Relaxed structures: R-3c AlF3(10-14) on Fm-3m GeTe(110)

3 cells of AlF3(10-14) on 4 of GeTe(110), with [3-2-1-1] along [1-10]; the film is strained by +1.2% and −0.9% in the plane and −0.5% along its normal. The learned potential PET-MAD placed the film on the substrate, for up to three pairs of terminations. DFT then relaxed up to 6 Å on each side of the interface, with the rest of the substrate held and the rest of the film rigid, and the same atoms of each slab alone.

The interface (48 Al, 144 F, 44 Ge and 44 Te atoms), relaxed in r2SCAN+rVV10:
280
Lattice="8.4071 0 0 0 11.8895 0 0 0 57.6" pbc="T T F"
Te 0.003 2.885 6.769
Te 4.206 2.885 6.769
Te 0.003 8.83 6.769
Te 4.206 8.83 6.769
Ge 0.003 0.172 7.062
Ge 4.207 0.172 7.062
Ge 0.003 6.117 7.062
Ge 4.207 6.117 7.062
Ge 2.106 3.04 8.656
Ge 6.309 3.04 8.656
Ge 2.106 8.985 8.656
Ge 6.309 8.985 8.656
Te 2.105 5.878 8.899
Te 6.308 5.878 8.899
Te 2.105 11.822 8.899
Te 6.308 11.822 8.899
Te 0 2.919 11.1
Te 4.203 2.919 11.1
Te 0 8.864 11.1
Te 4.203 8.864 11.1
Ge 0.002 0.193 11.182
Ge 4.206 0.193 11.182
Ge 0.002 6.138 11.182
Ge 4.206 6.138 11.182
Te 2.102 0 13.135
Te 6.305 0 13.135
Ge 2.102 2.972 13.135
Ge 6.305 2.972 13.135
Te 2.102 5.945 13.135
Te 6.305 5.945 13.135
Ge 2.102 8.917 13.135
Ge 6.305 8.917 13.135
Ge 0 0 15.237
Ge 4.204 0 15.237
Te 0 2.972 15.237
Te 4.204 2.972 15.237
Ge 0 5.945 15.237
Ge 4.204 5.945 15.237
Te 0 8.917 15.237
Te 4.204 8.917 15.237
Te 2.102 0 17.339
Te 6.305 0 17.339
Ge 2.102 2.972 17.339
Ge 6.305 2.972 17.339
Te 2.102 5.945 17.339
Te 6.305 5.945 17.339
Ge 2.102 8.917 17.339
Ge 6.305 8.917 17.339
Ge 0 0 19.441
Ge 4.204 0 19.441
Te 0 2.972 19.441
Te 4.204 2.972 19.441
Ge 0 5.945 19.441
Ge 4.204 5.945 19.441
Te 0 8.917 19.441
Te 4.204 8.917 19.441
Te 2.102 0 21.542
Te 6.305 0 21.542
Ge 2.102 2.972 21.542
Ge 6.305 2.972 21.542
Te 2.102 5.945 21.542
Te 6.305 5.945 21.542
Ge 2.102 8.917 21.542
Ge 6.305 8.917 21.542
Ge 0.009 5.715 23.522
Ge 4.214 5.718 23.512
Ge 4.195 11.661 23.499
Ge 8.4 11.663 23.502
Te 0.013 2.986 23.613
Te 4.223 2.989 23.621
Te 4.177 8.933 23.631
Te 8.383 8.935 23.633
Te 2.094 0.003 25.744
Te 6.294 0.002 25.749
Te 2.081 5.948 25.821
Te 6.305 5.951 25.841
Ge 2.107 2.845 25.992
Ge 6.306 2.847 25.998
Ge 2.081 8.801 26.012
Ge 6.279 8.799 26.01
Ge 4.184 11.657 27.592
Ge 8.396 11.654 27.589
Ge 0.002 5.668 27.701
Ge 4.192 5.686 27.677
Te 0.037 2.965 27.882
Te 4.23 2.98 27.898
Te 4.152 8.978 27.93
Te 8.349 8.973 27.901
F 5.13 6.898 30.36
F 6.853 4.123 30.59
F 7.977 11.612 30.631
F 4.038 11.872 30.607
F 2.396 3.776 30.726
F 1.181 7.746 30.714
Al 4.917 6.542 31.949
F 0.96 9.942 31.905
Al 7.71 10.627 31.936
Al 4.791 0.57 31.959
F 3.743 2.036 31.966
Al 2.087 2.726 31.968
F 0.344 3.162 31.982
Al 7.629 4.562 31.977
F 3.246 7.196 31.993
Al 1.996 8.471 31.957
F 5.971 11.096 31.983
F 6.625 6.032 32.149
F 1.56 1.202 32.81
F 6.024 1.576 32.808
F 4.351 5.104 32.831
F 0.485 5.521 32.836
F 7.189 9.125 32.794
F 3.218 9.53 32.794
F 5.224 7.613 33.338
F 6.829 3.916 33.417
F 8.031 11.53 33.41
F 4.022 11.867 33.423
F 2.379 3.596 33.471
F 1.254 7.907 33.451
Al 6.416 8.49 34.338
Al 0.815 0.563 34.36
F 8.076 1.938 34.37
Al 6.372 2.486 34.365
F 4.685 3.083 34.397
Al 3.603 4.511 34.388
F 2.493 5.918 34.386
Al 0.785 6.46 34.375
F 7.51 7.074 34.383
F 5.279 9.876 34.357
Al 3.571 10.414 34.357
F 1.888 11.022 34.373
F 5.882 1.062 35.332
F 1.986 1.506 35.336
F 0.287 5.032 35.34
F 4.798 5.451 35.337
F 3.088 8.988 35.336
F 7.579 9.435 35.329
F 5.619 7.822 35.836
F 6.728 3.439 35.874
F 2.827 3.879 35.893
F 1.13 7.405 35.882
F 3.919 11.376 35.866
F 0.024 11.796 35.866
Al 5.114 0.448 36.847
F 4.006 1.853 36.846
Al 2.314 2.429 36.847
Al 7.916 4.412 36.847
F 6.808 5.816 36.846
Al 5.116 6.392 36.847
Al 2.311 8.375 36.847
F 1.204 9.779 36.846
Al 7.918 10.355 36.847
F 0.622 3.009 36.853
F 3.424 6.972 36.853
F 6.226 10.935 36.853
F 1.82 1.006 37.844
F 6.287 1.387 37.844
F 4.623 4.969 37.844
F 0.682 5.35 37.844
F 7.425 8.932 37.844
F 3.485 9.313 37.844
F 2.656 3.386 38.334
F 7.125 3.775 38.334
F 5.459 7.349 38.334
F 1.52 7.738 38.334
F 8.261 11.312 38.334
F 4.322 11.701 38.334
Al 1.026 0.367 39.329
F 8.325 1.771 39.328
Al 6.633 2.347 39.329
F 4.941 2.927 39.336
Al 3.828 4.33 39.329
F 2.72 5.734 39.328
Al 1.028 6.31 39.329
F 7.743 6.89 39.336
Al 6.63 8.293 39.329
F 5.523 9.698 39.328
Al 3.83 10.273 39.329
F 2.138 10.853 39.336
F 6.139 0.924 40.327
F 2.199 1.305 40.327
F 0.535 4.887 40.327
F 5.001 5.268 40.327
F 3.337 8.85 40.327
F 7.804 9.231 40.327
F 6.976 3.304 40.816
F 3.036 3.693 40.816
F 1.371 7.267 40.816
F 5.839 7.656 40.816
F 4.173 11.23 40.816
F 0.234 11.619 40.816
Al 5.345 0.285 41.812
F 4.237 1.69 41.81
Al 2.544 2.265 41.812
F 0.853 2.845 41.818
Al 8.147 4.248 41.812
F 7.039 5.653 41.81
Al 5.347 6.228 41.812
F 3.655 6.809 41.818
Al 2.542 8.211 41.812
F 1.435 9.616 41.81
Al 8.149 10.192 41.812
F 6.457 10.772 41.818
F 2.051 0.842 42.809
F 6.518 1.223 42.809
F 4.854 4.806 42.809
F 0.913 5.186 42.809
F 7.656 8.769 42.809
F 3.716 9.15 42.809
F 2.887 3.222 43.298
F 7.355 3.611 43.299
F 5.69 7.186 43.298
F 1.751 7.575 43.299
F 0.085 11.149 43.298
F 4.553 11.538 43.299
Al 1.256 0.203 44.294
F 0.149 1.608 44.293
Al 6.863 2.184 44.294
F 5.171 2.764 44.3
Al 4.059 4.167 44.294
F 2.951 5.571 44.293
Al 1.259 6.147 44.294
F 7.974 6.727 44.3
Al 6.861 8.13 44.294
F 5.754 9.534 44.293
Al 4.061 10.11 44.294
F 2.369 10.69 44.3
F 6.367 0.745 45.276
F 2.442 1.153 45.285
F 0.762 4.708 45.276
F 5.244 5.116 45.285
F 3.564 8.671 45.276
F 8.047 9.079 45.285
F 7.196 3.118 45.809
F 3.29 3.545 45.81
F 1.591 7.081 45.809
F 6.093 7.508 45.81
F 4.394 11.044 45.809
F 0.488 11.471 45.81
Al 5.579 0.104 46.776
F 4.485 1.522 46.75
Al 2.789 2.113 46.779
F 1.085 2.659 46.753
Al 8.381 4.067 46.776
F 7.287 5.485 46.75
Al 5.592 6.076 46.779
F 3.888 6.623 46.753
Al 2.776 8.03 46.776
F 1.682 9.448 46.75
Al 8.394 10.039 46.779
F 6.69 10.586 46.753
F 2.37 0.699 47.784
F 6.781 0.993 47.751
F 5.173 4.662 47.784
F 1.177 4.957 47.751
F 7.975 8.625 47.784
F 3.979 8.92 47.751
F 3.091 3.025 48.326
F 7.639 3.473 48.328
F 5.893 6.988 48.326
F 2.034 7.436 48.328
F 0.288 10.952 48.326
F 4.837 11.399 48.328
F 0.412 1.455 49.069
F 5.422 2.595 49.051
F 3.214 5.418 49.069
F 8.225 6.558 49.051
F 6.017 9.381 49.069
F 2.62 10.521 49.051
Al 1.505 0.037 49.193
Al 7.106 1.99 49.181
Al 4.307 4.001 49.193
Al 1.501 5.953 49.181
Al 7.11 7.964 49.193
Al 4.304 9.916 49.181
F 6.899 1.382 50.697
F 1.294 5.345 50.697
F 4.097 9.308 50.697
F 1.859 0.274 50.78
F 4.662 4.237 50.78
F 7.464 8.2 50.78

The strained slab of R-3c AlF3(10-14) alone (48 Al and 144 F atoms), relaxed in r2SCAN+rVV10:
192
Lattice="8.4071 0 0 0 11.8895 0 0 0 33.6" pbc="T T F"
F 4.133 0.097 6.798
F 2.303 3.469 6.808
F 6.934 4.061 6.794
F 5.098 7.389 6.774
F 1.335 8.031 6.794
F 7.9 11.353 6.779
Al 4.795 0.589 8.22
Al 2.06 2.67 8.221
Al 7.597 4.554 8.218
Al 4.861 6.622 8.215
Al 1.993 8.517 8.219
Al 7.666 10.59 8.217
F 3.739 2.044 8.306
F 0.338 3.177 8.302
F 6.543 6.007 8.309
F 3.14 7.141 8.302
F 0.941 9.974 8.308
F 5.942 11.102 8.312
F 1.532 1.167 9.064
F 6.027 1.595 9.066
F 4.325 5.127 9.064
F 0.425 5.559 9.062
F 7.132 9.095 9.065
F 3.23 9.52 9.065
F 2.373 3.625 9.671
F 6.792 3.936 9.663
F 5.178 7.593 9.656
F 1.189 7.899 9.665
F 7.978 11.559 9.661
F 3.994 11.864 9.668
Al 0.78 0.56 10.62
F 8.057 1.951 10.646
Al 6.353 2.501 10.622
F 4.663 3.096 10.642
Al 3.581 4.523 10.623
F 2.454 5.916 10.642
Al 0.748 6.462 10.621
F 7.467 7.061 10.641
Al 6.383 8.486 10.619
F 5.258 9.882 10.633
Al 3.551 10.425 10.621
F 1.861 11.022 10.646
F 5.856 1.074 11.588
F 1.961 1.504 11.589
F 0.256 5.033 11.59
F 4.76 5.469 11.588
F 3.05 8.998 11.587
F 7.562 9.433 11.586
F 6.705 3.45 12.13
F 2.799 3.875 12.127
F 1.102 7.415 12.126
F 5.6 7.834 12.122
F 3.904 11.379 12.126
F 8.4 11.797 12.12
Al 5.089 0.453 13.101
F 3.982 1.857 13.099
Al 2.289 2.433 13.101
F 0.597 3.013 13.107
Al 7.891 4.416 13.101
F 6.784 5.82 13.099
Al 5.091 6.396 13.101
F 3.399 6.976 13.107
Al 2.287 8.379 13.101
F 1.179 9.784 13.099
Al 7.894 10.359 13.101
F 6.202 10.94 13.107
F 1.796 1.01 14.098
F 6.262 1.391 14.098
F 4.598 4.973 14.098
F 0.658 5.354 14.098
F 7.401 8.936 14.098
F 3.46 9.317 14.098
F 2.632 3.39 14.588
F 7.1 3.779 14.588
F 5.434 7.353 14.588
F 1.495 7.742 14.588
F 8.237 11.316 14.588
F 4.298 11.706 14.588
Al 1.001 0.371 15.583
F 8.3 1.776 15.582
Al 6.608 2.351 15.583
F 4.916 2.932 15.589
Al 3.803 4.334 15.583
F 2.696 5.739 15.582
Al 1.003 6.314 15.583
F 7.718 6.895 15.589
Al 6.606 8.297 15.583
F 5.498 9.702 15.582
Al 3.806 10.278 15.583
F 2.114 10.858 15.589
F 6.115 0.928 16.58
F 2.174 1.309 16.58
F 0.51 4.892 16.58
F 4.977 5.272 16.58
F 3.312 8.855 16.58
F 7.779 9.236 16.58
F 6.951 3.308 17.07
F 3.012 3.697 17.07
F 1.346 7.272 17.07
F 5.814 7.661 17.07
F 4.149 11.235 17.07
F 0.209 11.624 17.07
Al 5.32 0.29 18.065
F 4.212 1.694 18.064
Al 2.52 2.27 18.065
F 0.828 2.85 18.072
Al 8.122 4.253 18.065
F 7.015 5.657 18.064
Al 5.322 6.233 18.065
F 3.63 6.813 18.072
Al 2.518 8.216 18.065
F 1.41 9.62 18.064
Al 8.124 10.196 18.065
F 6.433 10.776 18.072
F 2.027 0.847 19.063
F 6.493 1.228 19.062
F 4.829 4.81 19.063
F 0.889 5.191 19.062
F 7.631 8.773 19.063
F 3.691 9.154 19.062
F 2.863 3.227 19.552
F 7.331 3.616 19.552
F 5.665 7.19 19.552
F 1.726 7.579 19.552
F 0.061 11.153 19.552
F 4.529 11.542 19.552
Al 1.232 0.208 20.547
F 0.124 1.612 20.546
Al 6.839 2.188 20.547
Al 4.034 4.171 20.547
F 2.927 5.576 20.546
Al 1.234 6.151 20.547
Al 6.837 8.134 20.547
F 5.729 9.539 20.546
Al 4.036 10.114 20.547
F 5.147 2.768 20.554
F 7.949 6.731 20.554
F 2.345 10.695 20.554
F 6.342 0.749 21.529
F 2.417 1.157 21.538
F 0.737 4.713 21.529
F 5.22 5.12 21.538
F 3.54 8.676 21.529
F 8.022 9.084 21.538
F 7.171 3.122 22.063
F 3.266 3.549 22.064
F 1.567 7.085 22.063
F 6.068 7.512 22.064
F 4.369 11.048 22.063
F 0.463 11.476 22.064
Al 5.554 0.108 23.029
F 4.46 1.526 23.004
Al 2.765 2.118 23.033
F 1.06 2.664 23.006
Al 8.356 4.071 23.029
F 7.263 5.489 23.004
Al 5.567 6.081 23.033
F 3.863 6.627 23.006
Al 2.752 8.034 23.029
F 1.658 9.453 23.004
Al 8.37 10.044 23.033
F 6.665 10.59 23.006
F 2.346 0.704 24.037
F 6.757 0.998 24.005
F 5.148 4.667 24.037
F 1.152 4.961 24.005
F 7.951 8.63 24.037
F 3.954 8.924 24.005
F 3.066 3.03 24.58
F 7.615 3.478 24.582
F 5.869 6.993 24.58
F 2.01 7.441 24.582
F 0.264 10.956 24.58
F 4.812 11.404 24.582
F 0.387 1.459 25.323
F 5.398 2.599 25.305
F 3.19 5.422 25.323
F 8.2 6.562 25.305
F 5.992 9.386 25.323
F 2.595 10.525 25.305
Al 1.48 0.042 25.447
Al 7.081 1.994 25.435
Al 4.283 4.005 25.447
Al 1.477 5.957 25.435
Al 7.085 7.968 25.447
Al 4.279 9.921 25.435
F 1.835 0.279 27.034
F 6.874 1.386 26.951
F 4.637 4.242 27.034
F 1.27 5.349 26.951
F 7.44 8.205 27.034
F 4.072 9.312 26.951
